Relaxed crystal structures

Na3Sn (I4/mmm), relaxed in r2SCAN:
{"group": "I4/mmm", "cell": {"a": 4.836, "c": 9.435}, "sites": [["Na", "2a", 0, 0, 0], ["Na", "4d", 0, 0.5, 0.25], ["Sn", "2b", 0, 0, 0.5]]}

In3Sn (C2/m), relaxed in r2SCAN:
{"group": "C2/m", "cell": {"a": 5.697, "b": 3.465, "c": 11.186, "beta": 105.44}, "sites": [["In", "2a", 0, 0, 0], ["In", "4i", 0.4953, 0, 0.2497], ["Sn", "2c", 0, 0, 0.5]]}

Nb3Sn (Pm-3n), relaxed in r2SCAN:
{"group": "Pm-3n", "cell": {"a": 5.304}, "sites": [["Nb", "6c", 0.25, 0, 0.5], ["Sn", "2a", 0, 0, 0]]}

Ca3Sn (Pnma), relaxed in r2SCAN:
{"group": "Pnma", "cell": {"a": 7.094, "b": 10.045, "c": 7.149}, "sites": [["Ca", "4c", 0.0017, 0.25, 0.9515], ["Ca", "8d", 0.2315, 0.0249, 0.2687], ["Sn", "4c", 0.9869, 0.25, 0.498]]}

Ca3Cd (Pnma), no spin, relaxed in r2SCAN:
{"group": "Pnma", "cell": {"a": 8.33, "b": 10.27, "c": 6.83}, "sites": [["Ca", "4c", 0.0296, 0.25, 0.8791], ["Ca", "8d", 0.1782, 0.057, 0.3501], ["Cd", "4c", 0.8823, 0.25, 0.4387]]}
